Relaxed surfaces of ThLaIrPt5Ga (Cm)

Miller indices refer to the conventional cell with roughly a = 9.8 Å, b = 5.7 Å, c = 6.3 Å, beta = 104.1°. A slab's termination, or an adsorbate's site, needn't be the most stable one. Unless it was free, the lattice is the bulk crystal's, which may come from another functional.

A (001) slab (2 Ga, 2 Ir, 2 La, 10 Pt and 2 Th atoms), relaxed in RPBE with the first 12 atoms held:
18
Lattice="5.7234 0 0 -2.8444 4.9665 0 0 0 25.7551" pbc="T T F"
Pt 0.062 1.683 6.661
Pt -1.335 4.092 6.727
Pt 1.45 4.076 6.661
Th 2.924 1.623 7.709
Ga 5.688 0.02 8.577
La 0.012 3.311 9.553
Ir 4.245 0.857 10.419
Pt 1.471 0.855 10.492
Pt 2.868 3.265 10.492
Pt -1.298 2.46 12.763
Pt -2.736 4.904 12.815
Pt 0.099 4.87 12.763
Th 1.576 2.404 13.865
Ga 4.37 0.784 14.714
La -1.365 4.109 15.753
Ir 2.816 1.686 16.462
Pt 0.074 1.658 16.625
Pt 1.477 4.079 16.625

A (001) slab with H added as an adsorbate (2 Ga, 1 H, 2 Ir, 2 La, 10 Pt and 2 Th atoms), relaxed in RPBE with the first 12 atoms held:
19
Lattice="5.7234 0 0 -2.8444 4.9665 0 0 0 25.7551" pbc="T T F"
Pt 0.062 1.683 6.661
Pt -1.335 4.092 6.727
Pt 1.45 4.076 6.661
Th 2.924 1.623 7.709
Ga 5.688 0.02 8.577
La 0.012 3.311 9.553
Ir 4.245 0.857 10.419
Pt 1.471 0.855 10.492
Pt 2.868 3.265 10.492
Pt -1.298 2.46 12.763
Pt -2.736 4.904 12.815
Pt 0.099 4.87 12.763
Th 1.566 2.414 13.829
Ga 4.368 0.774 14.732
La -1.349 4.061 15.738
Ir 2.813 1.636 16.534
Pt 0.159 1.624 16.632
Pt 1.497 4.038 16.605
H 4.295 1.93 17.458

A (001) slab with H added as an adsorbate (2 Ga, 1 H, 2 Ir, 2 La, 10 Pt and 2 Th atoms), relaxed in RPBE with the first 12 atoms held:
19
Lattice="5.7234 0 0 -2.8444 4.9665 0 0 0 25.7551" pbc="T T F"
Pt 0.062 1.683 6.661
Pt -1.335 4.092 6.727
Pt 1.45 4.076 6.661
Th 2.924 1.623 7.709
Ga 5.688 0.02 8.577
La 0.012 3.311 9.553
Ir 4.245 0.857 10.419
Pt 1.471 0.855 10.492
Pt 2.868 3.265 10.492
Pt -1.298 2.46 12.763
Pt -2.736 4.904 12.815
Pt 0.099 4.87 12.763
Th 1.565 2.41 13.783
Ga 4.368 0.786 14.721
La -1.34 4.094 15.737
Ir 2.839 1.672 16.541
Pt 0.133 1.647 16.655
Pt 1.516 4.032 16.655
H 4.225 0.869 17.379

A (001) slab with CH3 added as an adsorbate (1 C, 2 Ga, 3 H, 2 Ir, 2 La, 10 Pt and 2 Th atoms), relaxed in RPBE with the first 12 atoms held:
22
Lattice="5.7234 0 0 -2.8444 4.9665 0 0 0 25.7551" pbc="T T F"
Pt 0.062 1.683 6.661
Pt -1.335 4.092 6.727
Pt 1.45 4.076 6.661
Th 2.924 1.623 7.709
Ga 5.688 0.02 8.577
La 0.012 3.311 9.553
Ir 4.245 0.857 10.419
Pt 1.471 0.855 10.492
Pt 2.868 3.265 10.492
Pt -1.298 2.46 12.763
Pt -2.736 4.904 12.815
Pt 0.099 4.87 12.763
Th 1.575 2.404 13.836
Ga 4.359 0.79 14.737
La -1.279 4.059 15.791
Pt 0.227 1.6 16.582
Pt 1.606 3.978 16.588
Ir 3.007 1.571 16.712
C 3.004 1.581 18.843
H 2.175 0.964 19.226
H 3.953 1.17 19.209
H 2.876 2.603 19.229

A (001) slab with CH3 added as an adsorbate (1 C, 2 Ga, 3 H, 2 Ir, 2 La, 10 Pt and 2 Th atoms), relaxed in RPBE with the first 12 atoms held:
22
Lattice="5.7234 0 0 -2.8444 4.9665 0 0 0 25.7551" pbc="T T F"
Pt 0.076 1.657 6.638
Pt 1.479 4.078 6.638
Ir 2.814 1.687 6.803
La -1.361 4.107 7.502
Ga 4.37 0.784 8.545
Th 1.581 2.401 9.414
Pt -2.736 4.904 10.44
Pt -1.298 2.46 10.492
Pt 0.099 4.87 10.492
Pt 1.471 0.855 12.763
Ir 4.245 0.857 12.836
Pt 2.868 3.265 12.763
La 0.015 3.31 13.713
Ga -2.837 4.964 14.706
Th 2.903 1.64 15.58
Pt -0.026 1.75 16.597
Pt 1.36 4.129 16.599
Pt -1.45 4.182 16.75
C -1.332 4.169 18.897
H 1.36 0.229 19.256
H 3.576 3.534 19.268
H -0.372 3.785 19.261
